Relaxed surfaces of CuCo5Te8 (F-43m)

Miller indices refer to the conventional cell with roughly a = 10.6 Å. A slab's termination, or an adsorbate's site, needn't be the most stable one. Unless it was free, the lattice is the bulk crystal's, which may come from another functional.

A (100) slab with H added as an adsorbate (20 Co, 4 Cu, 1 H and 32 Te atoms), relaxed in RPBE with the first 29 atoms held:
57
Lattice="7.6102 0 0 0 15.2203 0 0 0 25.0224" pbc="T T F"
Cu 0 0 6.126
Te 2.185 0 7.245
Te 5.426 0 7.245
Te 2.073 3.821 7.243
Te 5.538 3.821 7.243
Te 2.073 11.4 7.243
Te 5.538 11.4 7.243
Co 3.805 1.978 7.345
Te 2.128 7.61 7.274
Te 5.482 7.61 7.274
Co 3.805 13.242 7.345
Co 3.805 5.687 7.364
Co 3.805 9.533 7.364
Co 0 3.807 8.556
Co 0 11.414 8.556
Te 3.805 1.709 9.779
Te 3.805 5.901 9.779
Te 3.805 9.319 9.779
Te 3.805 13.512 9.779
Co 1.903 0 9.916
Co 5.708 0 9.916
Co 1.903 7.61 9.916
Co 5.708 7.61 9.916
Te 0 1.786 9.998
Te 0 5.824 9.998
Te 0 9.396 9.998
Te 0 13.434 9.998
Cu 3.805 3.805 11.261
Cu 3.805 11.415 11.261
Te 1.817 0.001 12.44
Te 5.774 0 12.511
Te 1.772 7.61 12.5
Te 5.864 7.61 12.501
Co 0.011 5.67 12.618
Co 0.011 9.551 12.617
Co 7.604 1.9 12.672
Te 1.702 3.79 12.708
Te 5.926 3.798 12.666
Te 1.702 11.43 12.707
Te 5.926 11.423 12.665
Co 7.604 13.321 12.672
Co 3.815 7.61 13.888
Co 3.702 0.001 14.053
Cu 0.067 0.001 14.456
H 2.491 0.001 14.947
Co 1.971 3.849 15.135
Co 5.715 3.865 15.078
Co 1.971 11.372 15.134
Co 5.715 11.356 15.077
Te 0.044 5.561 15.237
Te 3.842 5.557 15.209
Te 0.044 9.66 15.237
Te 3.842 9.664 15.208
Te 3.855 2.17 15.253
Te 3.855 13.051 15.252
Te 0.029 2.286 15.578
Te 0.029 12.936 15.578

A (100) slab with H added as an adsorbate (20 Co, 4 Cu, 1 H and 32 Te atoms), relaxed in RPBE with the first 29 atoms held:
57
Lattice="7.6102 0 0 0 15.2203 0 0 0 25.0224" pbc="T T F"
Cu 0 0 6.217
Te 0 2.241 7.234
Te 3.805 5.567 7.232
Te 3.805 9.653 7.232
Te 0 12.98 7.234
Te 3.805 2.103 7.259
Te 0 5.545 7.28
Te 0 9.676 7.28
Te 3.805 13.117 7.259
Co 1.952 3.853 7.356
Co 5.658 3.853 7.356
Co 1.952 11.367 7.356
Co 5.658 11.367 7.356
Co 3.805 0 8.542
Co 3.805 7.61 8.572
Te 1.709 3.805 9.779
Te 5.901 3.805 9.779
Te 1.709 11.415 9.779
Te 5.901 11.415 9.779
Co 0 1.903 9.916
Co 0 5.708 9.916
Co 0 9.513 9.916
Co 0 13.318 9.916
Te 1.786 0 9.998
Te 5.824 0 9.998
Te 1.786 7.61 9.998
Te 5.824 7.61 9.998
Cu 3.805 3.805 11.261
Cu 3.805 11.415 11.261
Te 0 1.755 12.501
Te 0 5.843 12.508
Te 0 9.386 12.529
Te 0 13.466 12.47
Co 1.931 7.619 12.635
Co 5.679 7.619 12.635
Te 3.805 9.3 12.625
Co 1.931 15.209 12.622
Co 5.679 15.209 12.622
Te 3.805 1.702 12.663
Te 3.805 5.914 12.67
Te 3.805 13.494 12.696
Co 0 3.798 13.909
Co 0 11.509 14.029
H 0 12.726 14.903
Co 3.805 9.453 15.032
Co 3.805 1.972 15.107
Co 3.805 5.65 15.09
Te 2.069 3.799 15.217
Te 5.541 3.799 15.217
Co 3.805 13.23 15.156
Te 2.121 7.56 15.261
Te 5.489 7.56 15.261
Te 2.134 11.339 15.263
Te 5.476 11.339 15.263
Te 2.195 15.206 15.26
Te 5.416 15.206 15.26
Cu 0 15.165 16.354

A (100) slab (20 Co, 4 Cu and 32 Te atoms), relaxed in RPBE with the first 29 atoms held:
56
Lattice="7.6102 0 0 0 15.2203 0 0 0 25.0224" pbc="T T F"
Cu 0 0 6.126
Te 2.185 0 7.245
Te 5.426 0 7.245
Te 2.073 3.821 7.243
Te 5.538 3.821 7.243
Te 2.073 11.4 7.243
Te 5.538 11.4 7.243
Co 3.805 1.978 7.345
Te 2.128 7.61 7.274
Te 5.482 7.61 7.274
Co 3.805 13.242 7.345
Co 3.805 5.687 7.364
Co 3.805 9.533 7.364
Co 0 3.807 8.556
Co 0 11.414 8.556
Te 3.805 1.709 9.779
Te 3.805 5.901 9.779
Te 3.805 9.319 9.779
Te 3.805 13.512 9.779
Co 1.903 0 9.916
Co 5.708 0 9.916
Co 1.903 7.61 9.916
Co 5.708 7.61 9.916
Te 0 1.786 9.998
Te 0 5.824 9.998
Te 0 9.396 9.998
Te 0 13.434 9.998
Cu 3.805 3.805 11.261
Cu 3.805 11.415 11.261
Te 1.828 0.001 12.481
Te 5.785 0 12.481
Te 1.764 7.61 12.506
Te 5.85 7.61 12.506
Co 0.002 5.673 12.613
Co 0.002 9.548 12.613
Co 0.002 1.919 12.657
Te 1.697 3.801 12.687
Te 5.916 3.801 12.685
Te 1.697 11.42 12.687
Te 5.916 11.42 12.685
Co 0.002 13.302 12.657
Co 3.807 7.61 13.902
Co 3.807 0.001 13.952
Cu 0.003 0.001 14.423
Co 1.948 3.839 15.108
Co 5.668 3.837 15.107
Co 1.948 11.382 15.108
Co 5.667 11.384 15.106
Te 3.807 2.112 15.209
Te 0.002 5.533 15.228
Te 3.808 5.547 15.216
Te 0.002 9.688 15.228
Te 3.808 9.674 15.216
Te 3.807 13.109 15.207
Te 0.003 2.273 15.565
Te 0.003 12.948 15.566

A (100) slab with CO2H added as an adsorbate (1 C, 20 Co, 4 Cu, 1 H, 2 O and 32 Te atoms), relaxed in RPBE with the first 29 atoms held:
60
Lattice="7.6102 0 0 0 15.2203 0 0 0 25.0224" pbc="T T F"
Cu 0 0 6.217
Te 0 2.241 7.234
Te 3.805 5.567 7.232
Te 3.805 9.653 7.232
Te 0 12.98 7.234
Te 3.805 2.103 7.259
Te 0 5.545 7.28
Te 0 9.676 7.28
Te 3.805 13.117 7.259
Co 1.952 3.853 7.356
Co 5.658 3.853 7.356
Co 1.952 11.367 7.356
Co 5.658 11.367 7.356
Co 3.805 0 8.542
Co 3.805 7.61 8.572
Te 1.709 3.805 9.779
Te 5.901 3.805 9.779
Te 1.709 11.415 9.779
Te 5.901 11.415 9.779
Co 0 1.903 9.916
Co 0 5.708 9.916
Co 0 9.513 9.916
Co 0 13.318 9.916
Te 1.786 0 9.998
Te 5.824 0 9.998
Te 1.786 7.61 9.998
Te 5.824 7.61 9.998
Cu 3.805 3.805 11.261
Cu 3.805 11.415 11.261
Te -0.001 1.747 12.503
Te 7.609 5.844 12.516
Te 0 9.373 12.523
Te 7.609 13.453 12.495
Co 1.936 7.612 12.635
Co 5.673 7.614 12.636
Te 3.803 9.302 12.616
Co 1.934 15.203 12.617
Co 5.675 15.201 12.621
Te 3.806 1.675 12.665
Te 3.805 5.908 12.668
Te 3.803 13.458 12.792
Co 0.001 3.792 13.915
Co 0 11.44 13.974
Co 3.805 9.489 15.024
Co 3.806 1.939 15.103
Co 3.805 5.641 15.087
Te 2.074 3.785 15.221
Te 5.536 3.785 15.22
Te 5.519 11.34 15.238
Te 2.112 15.186 15.208
Te 5.507 15.184 15.215
Te 2.14 7.567 15.258
Te 5.468 7.566 15.259
Te 2.08 11.335 15.266
Cu 0.015 13.552 15.339
Co 3.817 13.258 15.418
C 3.782 13.336 17.371
O 5.037 13.304 17.978
O 2.783 13.409 18.071
H 4.866 13.356 18.944

A (100) slab with CO2H added as an adsorbate (1 C, 20 Co, 4 Cu, 1 H, 2 O and 32 Te atoms), relaxed in RPBE with the first 29 atoms held:
60
Lattice="7.6102 0 0 0 15.2203 0 0 0 25.0224" pbc="T T F"
Cu 0 0 6.217
Te 0 2.241 7.234
Te 3.805 5.567 7.232
Te 3.805 9.653 7.232
Te 0 12.98 7.234
Te 3.805 2.103 7.259
Te 0 5.545 7.28
Te 0 9.676 7.28
Te 3.805 13.117 7.259
Co 1.952 3.853 7.356
Co 5.658 3.853 7.356
Co 1.952 11.367 7.356
Co 5.658 11.367 7.356
Co 3.805 0 8.542
Co 3.805 7.61 8.572
Te 1.709 3.805 9.779
Te 5.901 3.805 9.779
Te 1.709 11.415 9.779
Te 5.901 11.415 9.779
Co 0 1.903 9.916
Co 0 5.708 9.916
Co 0 9.513 9.916
Co 0 13.318 9.916
Te 1.786 0 9.998
Te 5.824 0 9.998
Te 1.786 7.61 9.998
Te 5.824 7.61 9.998
Cu 3.805 3.805 11.261
Cu 3.805 11.415 11.261
Te 7.608 1.752 12.496
Te 0.007 5.841 12.518
Te 7.589 9.363 12.514
Te 7.592 13.45 12.503
Co 1.933 7.607 12.627
Co 5.67 7.602 12.63
Te 3.803 9.292 12.612
Co 1.938 15.214 12.553
Te 3.843 1.676 12.656
Te 3.806 5.904 12.669
Co 5.694 15.189 12.671
Te 3.802 13.458 12.805
Co 0.051 3.789 13.918
Co 7.489 11.419 13.94
Co 3.753 9.511 15.024
Te 2.111 0.121 15.051
Co 3.891 1.939 15.102
Co 3.841 5.651 15.088
Te 1.985 11.277 15.122
Te 2.143 3.778 15.218
Te 5.595 3.814 15.22
Te 2.141 7.548 15.254
Te 5.456 7.616 15.255
Te 5.443 11.373 15.335
Co 3.544 13.273 15.422
Te 5.509 15.098 15.356
Cu 0.141 14.339 16.421
C 2.809 13.322 17.238
O 1.636 13.61 17.609
H 4.48 12.716 17.888
O 3.616 12.956 18.275

A (100) slab (20 Co, 4 Cu and 32 Te atoms), relaxed in RPBE with the first 29 atoms held:
56
Lattice="7.6102 0 0 0 15.2203 0 0 0 25.0224" pbc="T T F"
Cu 0 0 6.217
Te 0 2.241 7.234
Te 3.805 5.567 7.232
Te 3.805 9.653 7.232
Te 0 12.98 7.234
Te 3.805 2.103 7.259
Te 0 5.545 7.28
Te 0 9.676 7.28
Te 3.805 13.117 7.259
Co 1.952 3.853 7.356
Co 5.658 3.853 7.356
Co 1.952 11.367 7.356
Co 5.658 11.367 7.356
Co 3.805 0 8.542
Co 3.805 7.61 8.572
Te 1.709 3.805 9.779
Te 5.901 3.805 9.779
Te 1.709 11.415 9.779
Te 5.901 11.415 9.779
Co 0 1.903 9.916
Co 0 5.708 9.916
Co 0 9.513 9.916
Co 0 13.318 9.916
Te 1.786 0 9.998
Te 5.824 0 9.998
Te 1.786 7.61 9.998
Te 5.824 7.61 9.998
Cu 3.805 3.805 11.261
Cu 3.805 11.415 11.261
Te 0.004 1.756 12.507
Te 0.004 5.85 12.516
Te 0.004 9.383 12.526
Te 0.004 13.463 12.487
Co 1.939 7.619 12.632
Co 5.678 7.619 12.633
Co 1.942 15.217 12.619
Co 5.676 15.217 12.619
Te 3.809 1.704 12.69
Te 3.809 5.918 12.665
Te 3.808 9.316 12.67
Te 3.809 13.515 12.674
Co 0.006 3.803 13.918
Co 0.006 11.449 13.959
Co 3.812 1.966 15.125
Co 3.812 5.662 15.088
Co 3.812 9.499 15.092
Co 3.812 13.275 15.105
Te 2.081 3.803 15.227
Te 5.543 3.803 15.227
Te 2.103 11.405 15.245
Te 5.52 11.406 15.245
Te 2.142 7.585 15.255
Te 5.481 7.585 15.255
Cu 0.006 13.55 15.336
Te 2.128 15.177 15.267
Te 5.496 15.177 15.268

A (100) slab with CO2H added as an adsorbate (1 C, 20 Co, 4 Cu, 1 H, 2 O and 32 Te atoms), relaxed in RPBE with the first 29 atoms held:
60
Lattice="7.6102 0 0 0 15.2203 0 0 0 25.0224" pbc="T T F"
Cu 0 0 6.217
Te 0 2.241 7.234
Te 3.805 5.567 7.232
Te 3.805 9.653 7.232
Te 0 12.98 7.234
Te 3.805 2.103 7.259
Te 0 5.545 7.28
Te 0 9.676 7.28
Te 3.805 13.117 7.259
Co 1.952 3.853 7.356
Co 5.658 3.853 7.356
Co 1.952 11.367 7.356
Co 5.658 11.367 7.356
Co 3.805 0 8.542
Co 3.805 7.61 8.572
Te 1.709 3.805 9.779
Te 5.901 3.805 9.779
Te 1.709 11.415 9.779
Te 5.901 11.415 9.779
Co 0 1.903 9.916
Co 0 5.708 9.916
Co 0 9.513 9.916
Co 0 13.318 9.916
Te 1.786 0 9.998
Te 5.824 0 9.998
Te 1.786 7.61 9.998
Te 5.824 7.61 9.998
Cu 3.805 3.805 11.261
Cu 3.805 11.415 11.261
Te 0.014 1.766 12.493
Te 0.015 5.867 12.508
Te 7.606 9.381 12.521
Te 0.002 13.461 12.495
Co 1.918 0.02 12.643
Co 5.681 0.001 12.566
Te 3.808 5.925 12.627
Co 1.941 7.62 12.628
Co 5.675 7.617 12.626
Te 3.805 9.318 12.667
Te 3.781 13.54 12.659
Te 3.811 1.748 12.822
Co 0.086 3.806 13.91
Co 7.571 11.43 13.927
Co 3.845 5.679 15.037
Te 5.615 3.903 15.14
Co 3.779 9.56 15.087
Co 3.733 13.293 15.108
Te 5.504 15.134 15.083
Te 2.033 11.407 15.227
Te 5.479 11.438 15.229
Te 2.076 0.089 15.274
Te 2.12 3.854 15.277
Te 2.157 7.6 15.253
Te 5.464 7.648 15.252
Co 3.968 1.94 15.352
Cu 7.515 0.848 16.425
O 4.211 1.908 17.363
O 6.446 1.605 17.897
C 5.212 1.808 18.142
H 4.963 1.929 19.217

A (100) slab with CO2H added as an adsorbate (1 C, 20 Co, 4 Cu, 1 H, 2 O and 32 Te atoms), relaxed in RPBE with the first 29 atoms held:
60
Lattice="7.6102 0 0 0 15.2203 0 0 0 25.0224" pbc="T T F"
Cu 0 0 6.126
Te 2.185 0 7.245
Te 5.426 0 7.245
Te 2.073 3.821 7.243
Te 5.538 3.821 7.243
Te 2.073 11.4 7.243
Te 5.538 11.4 7.243
Co 3.805 1.978 7.345
Te 2.128 7.61 7.274
Te 5.482 7.61 7.274
Co 3.805 13.242 7.345
Co 3.805 5.687 7.364
Co 3.805 9.533 7.364
Co 0 3.807 8.556
Co 0 11.414 8.556
Te 3.805 1.709 9.779
Te 3.805 5.901 9.779
Te 3.805 9.319 9.779
Te 3.805 13.512 9.779
Co 1.903 0 9.916
Co 5.708 0 9.916
Co 1.903 7.61 9.916
Co 5.708 7.61 9.916
Te 0 1.786 9.998
Te 0 5.824 9.998
Te 0 9.396 9.998
Te 0 13.434 9.998
Cu 3.805 3.805 11.261
Cu 3.805 11.415 11.261
Te 1.775 7.614 12.524
Te 5.855 7.616 12.518
Te 1.76 15.208 12.489
Te 5.861 15.201 12.484
Co 0.002 1.928 12.563
Te 5.94 3.824 12.611
Co 0.012 5.689 12.639
Co 0.009 9.55 12.632
Co 0.015 13.286 12.63
Te 1.711 11.407 12.675
Te 5.916 11.418 12.687
Te 1.741 3.815 12.822
Co 3.809 15.191 13.879
Co 3.815 7.595 13.958
Co 5.658 3.812 15.039
Te 3.878 2.039 15.119
Te 7.532 2.098 15.077
Co 1.971 11.405 15.099
Co 5.708 11.445 15.12
Te 7.6 5.457 15.229
Te 3.852 9.701 15.249
Te 3.819 13.14 15.226
Te 3.83 5.54 15.276
Te 0.025 9.748 15.254
Te 0.09 13.141 15.294
Co 1.909 3.667 15.351
Cu 0.857 0.097 16.436
O 1.875 3.422 17.361
O 1.602 1.185 17.904
C 1.789 2.422 18.143
H 1.906 2.678 19.218
